Relaxed structures from a DFT study of interstitial O near the interface of amorphous Al2O3 on amorphous InGaZn4O7

They can include metastable forms and reference structures, such as a clean host or a free molecule. Learned potentials proposed many of the starting structures, and made any amorphous part.

A periodic cell (Al52Ga11In11O156Zn44, charge +1, net moment 1 μB), relaxed in r2SCAN:
274
Lattice="11 0 0 0 11 0 0 0 25.5228" pbc="T T T"
Al 3.618 1.348 0.028
Zn 0.556 1.346 0.14
Zn 3.581 4.382 0.053
O 5.541 3.927 0.177
O 8.577 7.755 0.166
Al 10.672 4.599 0.341
Zn 2.323 6.909 0.282
Zn 5.075 8.646 0.337
Ga 6.641 0.489 0.486
Zn 10.532 7.915 0.453
In 7.501 5.8 0.647
O 7.011 9.726 0.563
O 3.195 8.824 0.765
Zn 8.619 2.272 1.409
O 5.951 7.231 1.387
O 2.991 5.591 1.451
O 3.956 1.873 1.688
O 10.439 1.562 1.795
O 6.848 1.328 2.11
O 7.772 3.897 2.087
O 10.842 4.487 2.141
In 7.747 8.434 2.091
O 0.859 7.631 2.151
In 5.712 3.173 2.273
Zn 4.478 6.492 2.382
O 8.427 6.504 2.514
Zn 1.348 5.739 2.572
Zn 2.422 8.88 2.593
Zn 10.72 10.873 2.67
O 9.564 9.345 2.929
Ga 3.056 0.955 3.024
O 1.671 10.66 3.014
Zn 0.319 2.757 3.171
O 4.91 4.863 3.342
In 9.02 4.823 3.548
O 3.807 7.874 3.642
O 6.982 9.598 3.633
Zn 10.605 7.795 3.657
Zn 6.252 0.57 3.803
O 2.145 2.406 3.803
O 4.357 10.896 3.78
O 5.346 2.427 4.366
O 1.954 5.493 4.449
Zn 5.33 8.862 4.395
Ga 8.678 10.093 4.534
In 3.402 3.849 4.643
O 10.29 0.247 4.706
O 10.215 3.387 4.722
Zn 5.782 5.71 4.87
O 9.933 6.361 4.893
O 0.977 8.443 5.006
Zn 1.066 10.411 5.029
Zn 2.638 7.315 5.125
O 7.492 4.587 5.196
O 7.656 0.486 5.318
O 6.473 7.333 5.52
Zn 4.256 0.389 5.662
In 0.349 4.897 5.743
O 9.03 8.787 5.773
Zn 9.428 1.611 5.893
Ga 8.271 7.073 5.987
O 4.656 4.625 6.091
O 5.151 9.682 6.145
O 2.408 0.198 6.184
In 6.3 3.019 6.207
O 8.088 5.208 6.413
O 1.819 3.601 6.634
In 10.807 8.097 6.777
O 3.344 7.733 6.889
Zn 6.684 10.757 6.886
O 5.318 1.309 7.026
Zn 1.531 1.675 6.955
O 8.123 2.331 7.193
Zn 5.403 8.134 7.261
O 0.625 6.204 7.408
O 10.707 1.529 7.547
Zn 2.803 9.594 7.461
O 9.016 7.198 7.797
O 0.87 9.483 7.771
Zn 4.644 5.055 7.973
O 6.129 3.863 8.232
Zn 2.363 6.801 8.258
O 6.727 9.538 8.402
Zn 9.712 2.915 8.517
Ga 1.949 3.834 8.5
O 5.678 6.661 8.481
Zn 4.213 1.191 8.608
Zn 7.282 5.489 8.618
Zn 0.084 10.963 8.692
Zn 7.024 2.271 8.836
O 2.54 2.117 8.881
Zn 10.238 5.806 8.934
O 3.88 10.289 8.938
O 3.105 5.109 9.124
O 8.774 4.519 9.278
In 8.372 8.581 9.298
O 0.362 4.039 9.376
O 9.544 10.237 9.703
O 5.705 1.356 9.948
O 2.439 7.689 9.913
O 8.601 2.085 10.082
Zn 5.693 10.211 10.062
O 1.185 0.013 10.319
O 10.467 7.157 10.304
O 7.551 7.077 10.438
Zn 5.584 7.222 10.373
In 2.854 9.607 10.704
Ga 8.584 0.422 10.852
In 2.18 1.722 11.015
Ga 8.418 3.721 11.089
Ga 1.108 7.271 11.086
Zn 3.466 5.12 11.219
O 4.807 8.812 11.204
O 6.598 3.919 11.316
Zn 0.415 4.413 11.344
O 7.237 10.288 11.267
Ga 5.423 2.479 11.385
Zn 10.804 10.028 11.449
O 3.725 3.197 11.488
O 3.547 0.31 11.79
O 9.612 4.944 11.814
Zn 8.989 6.948 11.75
O 4.951 6.141 11.924
O 1.712 5.76 12.05
O 1.213 8.837 12.048
O 0.726 2.689 12.149
O 9.758 0.441 12.241
O 9.418 8.675 12.63
Zn 6.481 5.31 12.761
O 8.449 2.667 12.858
Zn 4.755 7.844 12.966
Zn 7.75 9.584 13.015
O 5.665 1.622 13.106
Ga 10.187 2.032 13.149
Al 4.154 0.531 13.404
O 8.017 6.243 13.59
Zn 0.017 8.594 13.698
Zn 9.677 5.285 13.78
O 3.022 7.532 13.852
Al 2.01 6.072 14.014
Ga 7.123 2.438 14.103
Zn 1.59 2.695 14.142
Zn 4.323 3.272 14.061
O 6.36 8.329 14.082
O 2.733 4.428 14.212
O 0.216 6.675 14.198
O 3.212 1.668 14.25
O 6.188 4.085 14.316
O 4.244 9.979 14.314
O 0.236 1.25 14.394
O 10.509 3.719 14.383
O 7.216 10.65 14.578
O 1.253 9.626 14.825
Al 2.872 8.915 14.926
Al 7.586 7.319 14.961
Al 5.801 9.768 15.243
Al 0.38 0.003 15.54
O 7.811 1.901 15.742
O 9.075 7.823 15.814
O 9.722 10.423 15.927
Al 8.14 0.192 15.953
Al 5.898 4.786 16.047
O 4.345 5.701 15.994
O 1.809 6.01 15.955
Al 0.172 6.722 16.033
O 4.59 3.252 16.137
Al 10.755 3.773 16.105
Al 2.958 4.447 16.132
O 1.493 3.258 16.241
O 6.822 6.383 16.213
O 5.331 0.165 16.534
O 10.101 5.417 16.567
O 3.198 8.414 16.575
O 6.402 8.912 16.682
O 7.396 4.158 16.966
Al 9.739 8.973 16.955
O 0.902 0.538 17.052
Al 4.836 1.788 17.091
O 0.34 8.199 17.053
O 9.851 2.86 17.238
Al 3.521 6.503 17.4
Al 1.614 2.003 17.522
Al 7.958 2.53 17.518
Al 8.548 5.372 17.529
O 7.745 0.044 17.703
Al 6.427 7.468 17.785
Al 1.931 8.661 17.816
O 3.284 1.542 17.923
O 3.062 4.738 17.916
Al 6.091 10.261 17.963
O 6.161 2.342 18.188
O 5.033 6.558 18.422
O 7.789 6.612 18.553
O 2.426 7.206 18.616
O 9.477 9.441 18.652
O 2.221 10.046 18.826
O 1.091 2.947 18.915
O 8.777 1.918 19.101
Al 10.195 3.081 19.101
O 9.175 4.585 19.081
O 5.976 8.831 19.057
Al 8.944 0.155 19.231
Al 3.33 0.354 19.241
O 5.092 0.146 19.308
Al 2.502 4.192 19.471
Al 5.739 3.105 19.704
O 6.455 4.698 20.043
Al 9.999 8.51 20.05
O 3.936 3.113 20.094
O 1.132 5.303 20.061
Al 8.186 5.629 20.142
Al 5.192 5.938 20.071
O 0.727 8.419 20.136
O 10.675 0.266 20.253
Al 2.019 6.969 20.323
Al 1.18 10.153 20.41
O 9.342 6.996 20.458
O 7.754 10.809 20.542
O 3.569 5.588 20.63
Al 5.035 8.655 20.552
O 2.445 0.433 20.783
Al 6.106 0.354 20.846
O 10.532 3.044 20.942
O 3.304 8.348 20.966
O 5.905 2.078 21.135
O 5.851 7.17 21.177
Al 0.563 4.382 21.423
O 9.519 9.194 21.633
O 5.29 9.998 21.643
Al 10.743 1.441 21.665
Al 4.261 2.637 21.835
O 8.37 5.552 22.017
O 2.178 3.782 22.054
O 1.826 6.646 22.135
Al 9.027 7.303 22.18
Al 8.403 10.491 22.215
O 0.947 10.078 22.357
O 9.232 1.136 22.514
Al 3.283 5.349 22.502
Al 2.348 0.327 22.574
Al 2.966 8.085 22.735
O 3.958 1.159 22.769
O 4.708 4.089 22.809
O 1.064 1.623 22.947
O 6.833 0.331 22.983
O 10.784 4.831 22.971
O 7.633 7.943 22.999
Al 5.97 7.235 23.067
O 4.204 6.846 23.156
Al 8.948 4.594 23.341
O 10.428 7.504 23.277
O 7.549 3.385 23.396
Al 10.611 9.32 23.37
Al 5.069 10.573 23.37
Al 7.896 1.665 23.54
O 3.252 9.856 23.485
Al 0.804 6.372 23.653
Al 1.647 3.283 23.773
O 8.964 9.959 23.886
Al 6.037 4.225 23.984
O 2.291 5.115 24.104
O 5.754 8.884 24.07
O 6.526 5.89 24.188
O 1.925 7.88 24.213
Al 7.714 8.888 24.547
O 3.024 2.745 24.757
Al 2.111 9.573 25.006
O 5.043 0.411 25.075
O 0.399 3.186 25.105
O 9.062 4.749 25.127
O 0.29 9.554 25.094
O 8.013 1.471 25.267
O 0.357 6.165 25.445
O 2.176 0.321 25.52

A periodic cell (Al52Ga11In11O156Zn44), relaxed in HSE06:
274
Lattice="11 0 0 0 11 0 0 0 25.5228" pbc="T T T"
Al 3.616 1.347 -0.002
Zn 3.577 4.403 0.029
Zn 0.557 1.361 0.123
O 8.565 7.751 0.141
O 5.546 3.936 0.16
Al 10.672 4.604 0.315
Zn 5.072 8.639 0.317
Zn 2.243 6.979 0.358
Zn 10.511 7.918 0.416
Ga 6.634 0.478 0.47
O 7.007 9.717 0.536
In 7.495 5.789 0.627
O 3.192 8.855 0.75
O 5.948 7.217 1.349
Zn 8.614 2.248 1.402
O 2.987 5.605 1.421
O 3.959 1.858 1.657
O 10.447 1.556 1.775
O 6.838 1.315 2.087
O 7.779 3.879 2.076
O 10.851 4.49 2.104
O 0.894 7.62 2.124
In 7.746 8.413 2.059
In 5.722 3.164 2.259
Zn 4.475 6.492 2.365
O 8.408 6.477 2.471
Zn 1.36 5.713 2.574
Zn 2.447 8.906 2.602
Zn 10.72 10.874 2.672
O 9.565 9.331 2.881
Ga 3.067 0.968 3.018
O 1.676 10.677 3.004
Zn 0.324 2.766 3.151
O 4.913 4.858 3.3
In 9.02 4.817 3.528
Zn 10.618 7.806 3.635
O 3.818 7.872 3.631
O 6.986 9.565 3.577
Zn 6.236 0.571 3.803
O 2.166 2.433 3.764
O 4.351 10.92 3.782
O 5.374 2.465 4.333
O 1.965 5.477 4.441
Zn 5.387 8.803 4.407
Ga 8.655 10.074 4.496
In 3.43 3.848 4.61
O 10.267 0.229 4.68
O 10.231 3.416 4.678
O 9.942 6.341 4.846
Zn 5.805 5.648 4.853
O 0.974 8.437 4.983
Zn 1.038 10.406 5.034
Zn 2.642 7.313 5.117
O 7.517 4.556 5.217
O 7.633 0.442 5.285
O 6.495 7.286 5.456
Zn 4.21 0.279 5.687
In 0.359 4.887 5.723
O 9.049 8.754 5.704
Zn 9.401 1.556 5.919
Ga 8.273 7.065 5.948
O 4.637 4.623 6.066
O 5.184 9.632 6.131
O 2.361 0.183 6.197
In 6.289 2.972 6.21
O 8.108 5.199 6.379
O 1.783 3.599 6.656
In 10.796 8.069 6.743
O 3.289 7.722 6.892
Zn 6.664 10.756 6.885
O 5.274 1.286 6.989
Zn 1.524 1.674 6.996
O 8.105 2.299 7.191
Zn 5.353 8.109 7.276
O 0.586 6.188 7.385
Zn 2.729 9.571 7.505
O 10.698 1.508 7.568
O 9.004 7.215 7.763
O 0.792 9.469 7.751
Zn 4.634 5.06 7.963
O 6.09 3.827 8.188
Zn 2.322 6.789 8.266
O 6.76 9.619 8.444
Zn 9.674 2.893 8.516
Ga 1.927 3.837 8.516
Zn 7.276 5.415 8.464
O 5.714 6.651 8.479
Zn 4.205 1.171 8.602
Zn 0.053 10.942 8.719
O 2.535 2.13 8.898
Zn 7.008 2.264 8.853
O 3.844 10.283 8.921
Zn 10.221 5.805 8.951
O 3.091 5.11 9.117
In 8.364 8.595 9.244
O 8.748 4.53 9.276
O 0.351 4.047 9.399
O 9.524 10.225 9.756
O 2.417 7.713 9.9
O 5.665 1.367 9.956
O 8.595 2.098 10.105
Zn 5.73 10.234 10.111
O 1.201 0.005 10.316
O 10.499 7.13 10.328
Zn 5.625 7.229 10.377
O 7.572 7.217 10.507
In 2.875 9.616 10.7
Ga 8.597 0.443 10.901
In 2.175 1.712 11.016
Ga 8.413 3.739 11.082
Ga 1.133 7.276 11.104
Zn 3.483 5.114 11.231
O 4.8 8.816 11.201
Ga 5.414 2.467 11.402
O 6.601 3.896 11.355
Zn 0.412 4.422 11.366
Zn 10.816 10.014 11.449
O 7.199 10.441 11.397
O 3.72 3.189 11.506
O 3.524 0.318 11.824
O 9.602 4.946 11.827
Zn 9.015 6.992 11.761
O 4.966 6.141 11.931
O 1.729 5.767 12.073
O 1.237 8.837 12.064
O 9.827 0.471 12.234
O 0.752 2.697 12.173
O 9.446 8.692 12.681
Zn 6.485 5.308 12.782
O 8.467 2.667 12.895
Zn 4.755 7.857 12.949
Zn 7.763 9.589 13.032
O 5.646 1.646 13.145
Ga 10.206 2.04 13.162
Al 4.143 0.542 13.427
O 8.015 6.248 13.621
Zn 0.057 8.601 13.716
Zn 9.68 5.303 13.789
O 3.036 7.543 13.883
Al 2.032 6.081 14.037
Ga 7.132 2.44 14.119
Zn 4.328 3.263 14.086
O 6.356 8.335 14.101
Zn 1.597 2.708 14.155
O 2.748 4.44 14.246
O 0.246 6.683 14.24
O 3.208 1.669 14.29
O 6.195 4.083 14.344
O 4.248 9.995 14.34
O 10.537 3.756 14.399
O 0.218 1.29 14.452
O 7.228 10.646 14.618
Al 2.881 8.931 14.947
O 1.27 9.656 14.857
Al 7.578 7.327 14.977
Al 5.808 9.769 15.251
Al 0.388 0.027 15.571
O 7.81 1.899 15.771
O 9.043 7.841 15.852
Al 8.143 0.193 15.982
O 4.358 5.699 16.017
O 1.844 6.024 15.997
O 9.733 10.438 15.96
Al 10.771 3.79 16.115
Al 5.904 4.786 16.059
Al 0.209 6.718 16.062
O 4.599 3.254 16.166
Al 2.979 4.445 16.154
O 6.826 6.383 16.235
O 1.503 3.276 16.268
O 5.337 0.173 16.554
O 10.116 5.435 16.591
O 3.195 8.421 16.593
O 6.365 8.906 16.697
O 7.403 4.168 16.976
Al 9.743 8.979 16.964
O 0.911 0.556 17.083
Al 4.847 1.789 17.112
O 0.341 8.203 17.064
O 9.858 2.89 17.246
Al 3.506 6.506 17.399
Al 1.623 2.019 17.538
Al 7.97 2.55 17.522
Al 8.549 5.386 17.532
O 7.745 0.015 17.723
Al 6.42 7.468 17.791
Al 1.931 8.664 17.825
O 3.29 1.546 17.941
O 3.076 4.739 17.936
Al 6.087 10.255 17.968
O 6.175 2.347 18.205
O 5.017 6.58 18.434
O 7.777 6.608 18.567
O 2.415 7.206 18.621
O 9.493 9.443 18.663
O 2.224 10.042 18.838
O 1.096 2.958 18.931
O 8.793 1.909 19.083
Al 10.198 3.088 19.097
O 9.168 4.588 19.088
O 5.99 8.834 19.071
Al 8.945 0.149 19.228
Al 3.331 0.35 19.244
O 5.091 0.143 19.312
Al 2.509 4.2 19.487
Al 5.738 3.108 19.713
O 6.446 4.701 20.048
O 3.942 3.116 20.101
O 1.134 5.309 20.067
Al 8.181 5.636 20.139
Al 5.187 5.94 20.067
O 0.733 8.424 20.148
Al 10.008 8.515 20.056
O 10.677 0.265 20.257
Al 2.025 6.971 20.326
Al 1.18 10.158 20.413
O 9.338 7.006 20.455
O 7.761 10.816 20.544
O 3.569 5.585 20.63
Al 5.041 8.65 20.551
O 2.446 0.432 20.782
Al 6.11 0.352 20.843
O 10.526 3.042 20.939
O 3.316 8.338 20.966
O 5.902 2.074 21.137
O 5.853 7.167 21.174
Al 0.562 4.377 21.415
O 9.524 9.197 21.635
O 5.293 9.998 21.635
Al 10.745 1.44 21.659
Al 4.259 2.633 21.833
O 2.179 3.778 22.033
O 8.375 5.554 22.007
O 1.836 6.649 22.13
Al 9.033 7.301 22.176
Al 8.409 10.495 22.211
O 0.944 10.091 22.356
O 9.237 1.136 22.515
Al 3.28 5.343 22.493
Al 2.344 0.33 22.572
Al 2.981 8.07 22.733
O 3.953 1.157 22.765
O 4.706 4.08 22.807
O 1.064 1.632 22.929
O 6.837 0.328 22.969
O 10.782 4.832 22.955
O 7.636 7.94 22.985
O 4.213 6.829 23.147
Al 5.975 7.227 23.053
Al 8.949 4.596 23.329
O 10.439 7.502 23.259
O 7.554 3.383 23.383
Al 10.612 9.316 23.353
Al 5.066 10.565 23.357
Al 7.895 1.663 23.528
O 3.255 9.848 23.463
Al 0.821 6.369 23.644
Al 1.649 3.291 23.756
O 8.964 9.954 23.876
Al 6.041 4.222 23.972
O 5.752 8.875 24.047
O 2.279 5.106 24.078
O 6.539 5.881 24.166
O 1.94 7.873 24.207
Al 7.707 8.885 24.529
O 3.018 2.753 24.749
Al 2.112 9.576 24.977
O 5.041 0.405 25.052
O 0.394 3.194 25.077
O 9.06 4.751 25.109
O 0.293 9.542 25.07
O 7.999 1.465 25.25
O 0.345 6.171 25.42
O 2.169 0.329 25.458

A periodic cell (Al52Ga11In11O156Zn44, charge -2), relaxed in HSE06:
274
Lattice="11 0 0 0 11 0 0 0 25.5228" pbc="T T T"
Zn 3.436 4.366 0.046
Zn 0.573 1.407 0.143
Al 3.554 1.381 0.076
O 5.362 3.638 0.062
O 8.468 7.805 0.135
Zn 10.4 7.813 0.214
Zn 2.126 7.006 0.426
Zn 5.079 8.718 0.429
Ga 6.604 0.595 0.497
Al 10.637 4.468 0.516
In 7.502 5.892 0.586
O 7.009 9.831 0.568
O 3.203 8.927 0.752
Zn 8.746 2.193 1.329
O 3.312 5.813 1.252
O 6.075 7.392 1.476
O 10.553 1.371 1.787
O 3.845 1.87 1.768
O 1.002 4.163 1.754
O 9.525 3.84 1.883
O 6.91 1.531 2.057
In 7.843 8.52 2.103
O 7.012 4.755 2.247
O 1.119 7.507 2.181
In 5.57 3.277 2.28
Zn 4.657 6.527 2.427
Zn 1.784 5.637 2.598
O 8.962 6.731 2.564
Zn 2.514 8.87 2.612
Zn 10.859 10.837 2.813
Zn 0.148 2.934 2.962
O 9.63 9.372 2.991
O 1.806 10.615 3.136
Ga 3.103 0.96 3.201
O 4.557 4.852 3.447
Zn 10.58 7.618 3.425
In 8.713 4.872 3.531
O 7.063 9.658 3.633
O 3.904 7.921 3.68
O 4.53 0.038 3.89
Zn 6.425 0.742 3.85
O 2.225 2.236 4.269
O 5.729 2.578 4.357
Zn 5.413 8.967 4.42
O 1.94 5.502 4.563
Ga 8.749 10.025 4.615
O 10.226 3.408 4.676
O 10.399 0.155 4.828
Zn 5.733 5.628 4.818
In 3.324 3.876 4.864
O 0.927 8.327 4.886
O 9.889 6.346 5.122
Zn 2.645 7.328 5.081
Zn 1.134 10.24 5.127
O 7.571 4.983 5.31
O 7.787 0.469 5.356
O 6.362 7.31 5.498
In 0.298 4.874 5.733
Zn 4.315 0.374 5.793
Zn 9.46 1.609 5.876
Ga 8.137 6.868 5.91
O 8.888 8.698 5.894
In 6.49 3.214 6.216
O 4.684 4.6 6.194
O 5.247 9.701 6.222
O 2.447 0.131 6.266
Zn 1.406 1.746 6.297
In 10.735 7.95 6.583
O 1.806 3.631 6.683
O 3.248 7.728 6.879
Zn 6.752 10.808 6.906
O 5.423 1.438 7.04
Zn 5.274 8.03 7.146
O 8.242 2.451 7.189
O 0.548 6.166 7.449
O 10.847 1.548 7.487
Zn 2.723 9.562 7.54
O 0.742 9.374 7.631
O 8.697 6.897 7.757
Zn 4.71 5.071 8.072
O 6.304 4.033 8.26
Zn 2.313 6.758 8.254
Zn 9.765 2.855 8.525
Ga 1.976 3.728 8.532
O 5.613 6.765 8.543
O 6.912 9.824 8.541
Zn 4.257 1.167 8.57
Zn 0.152 10.941 8.575
Zn 7.036 2.334 8.816
Zn 7.35 5.649 8.823
O 3.894 10.281 8.937
Zn 10.281 5.721 8.961
O 2.744 2.198 9.109
O 3.089 5.088 9.14
In 8.395 8.554 9.098
O 0.412 3.966 9.44
O 8.829 4.481 9.357
O 9.599 10.158 9.692
O 2.442 7.716 9.891
O 5.715 1.413 9.966
O 8.632 2.045 10.087
Zn 5.765 10.277 10.117
O 1.246 0.001 10.242
O 10.507 7.108 10.295
O 7.58 7.151 10.406
Zn 5.576 7.322 10.392
In 2.901 9.625 10.692
Ga 8.623 0.362 10.815
In 2.2 1.709 11.056
Ga 8.466 3.686 11.092
Ga 1.144 7.267 11.075
Zn 3.496 5.118 11.201
O 4.812 8.871 11.27
Zn 10.865 10.005 11.331
Ga 5.465 2.462 11.426
O 6.657 3.887 11.384
Zn 0.429 4.404 11.385
O 7.218 10.442 11.428
O 3.807 3.233 11.724
Zn 9.017 6.971 11.711
O 3.511 0.314 11.865
O 9.623 4.937 11.862
O 4.973 6.159 11.929
O 1.226 8.829 12.041
O 1.731 5.771 12.073
O 9.854 0.418 12.171
O 0.759 2.672 12.199
O 9.407 8.636 12.681
Zn 6.487 5.304 12.772
O 8.483 2.631 12.918
Zn 4.738 7.847 12.981
Zn 7.77 9.589 13.049
Ga 10.204 1.966 13.126
O 5.668 1.603 13.165
Al 4.143 0.548 13.462
O 7.997 6.231 13.637
Zn 0.036 8.603 13.674
Zn 9.669 5.295 13.802
Zn 4.269 3.306 13.933
O 3.011 7.543 13.896
Al 2.003 6.084 14.048
Ga 7.119 2.434 14.128
O 6.326 8.315 14.131
Zn 1.56 2.695 14.195
O 3.198 1.681 14.307
O 6.166 4.071 14.332
O 2.703 4.448 14.267
O 0.231 6.692 14.253
O 10.553 3.767 14.421
O 4.224 9.992 14.367
O 0.177 1.264 14.46
O 7.214 10.608 14.647
O 1.236 9.647 14.846
Al 7.553 7.306 14.988
Al 2.85 8.932 14.957
Al 5.782 9.748 15.274
Al 0.355 0.005 15.58
O 7.779 1.881 15.787
O 9.004 7.835 15.87
Al 8.11 0.178 16.009
Al 5.867 4.764 16.05
O 4.333 5.698 16.02
O 1.82 6.023 16.02
O 9.703 10.43 15.987
Al 10.755 3.804 16.134
Al 0.186 6.719 16.072
O 4.575 3.253 16.157
Al 2.975 4.419 16.152
O 1.483 3.264 16.281
O 6.809 6.363 16.255
O 5.314 0.165 16.571
O 10.084 5.445 16.613
O 3.157 8.424 16.601
O 6.31 8.888 16.729
O 7.372 4.155 16.968
Al 9.705 8.965 16.983
O 0.892 0.547 17.079
Al 4.818 1.789 17.104
O 0.31 8.205 17.069
O 9.829 2.893 17.247
Al 3.465 6.483 17.406
Al 1.601 2.007 17.547
Al 7.938 2.55 17.529
Al 8.495 5.391 17.535
O 7.707 10.982 17.74
Al 6.373 7.455 17.818
Al 1.899 8.654 17.84
O 3.268 1.529 17.942
O 3.048 4.719 17.939
Al 6.043 10.242 18
O 6.142 2.341 18.208
O 4.976 6.556 18.446
O 7.737 6.606 18.592
O 2.384 7.195 18.626
O 9.445 9.411 18.68
O 2.192 10.037 18.84
O 1.061 2.944 18.93
O 8.764 1.886 19.069
Al 10.16 3.08 19.092
O 9.107 4.571 19.089
O 5.933 8.816 19.098
Al 8.904 0.126 19.24
O 5.06 0.134 19.342
Al 3.303 0.34 19.258
Al 2.475 4.195 19.499
Al 5.691 3.092 19.72
O 6.397 4.688 20.049
O 1.087 5.308 20.036
O 3.897 3.099 20.094
Al 5.138 5.928 20.089
O 0.69 8.411 20.127
Al 9.964 8.482 20.073
O 10.636 0.245 20.248
Al 8.133 5.617 20.166
Al 1.984 6.959 20.334
Al 1.147 10.138 20.422
O 9.309 6.972 20.489
O 7.71 10.801 20.546
O 3.511 5.571 20.628
Al 4.99 8.637 20.588
O 2.415 0.408 20.789
Al 6.067 0.342 20.902
O 10.478 3.038 20.915
O 3.259 8.329 20.973
O 5.852 2.07 21.145
O 5.802 7.15 21.197
Al 0.511 4.383 21.387
Al 10.699 1.437 21.637
O 9.468 9.173 21.637
O 5.245 9.979 21.673
Al 4.192 2.627 21.838
O 2.114 3.756 21.999
O 8.287 5.55 22.029
O 1.765 6.643 22.131
Al 8.963 7.283 22.212
Al 8.373 10.493 22.209
O 0.906 10.05 22.342
O 9.184 1.133 22.473
Al 3.209 5.324 22.507
Al 2.301 0.312 22.588
O 3.91 1.149 22.769
O 4.635 4.075 22.792
Al 2.905 8.057 22.751
O 1.02 1.601 22.868
O 10.721 4.858 22.89
O 6.79 0.335 22.956
O 7.565 7.92 23.029
O 4.142 6.822 23.134
Al 5.901 7.207 23.107
Al 8.92 4.597 23.35
O 10.376 7.492 23.302
O 7.502 3.39 23.379
Al 10.575 9.309 23.361
Al 5.001 10.572 23.402
Al 7.863 1.678 23.511
O 3.206 9.834 23.463
Al 1.507 3.268 23.743
Al 0.76 6.309 23.68
O 8.919 9.954 23.861
Al 5.952 4.167 24.005
O 2.174 5.06 24.047
O 5.705 8.893 24.106
O 6.378 5.853 24.239
O 1.89 7.847 24.229
Al 7.616 8.952 24.542
O 2.823 2.716 24.796
O 0.119 3.121 24.907
Al 2.078 9.564 25.004
O 4.994 0.452 25.094
O 9.03 4.892 25.065
O 0.248 9.497 25.067
O 8.01 1.467 25.216
O 2.138 0.313 25.437
O 0.276 6.105 25.461
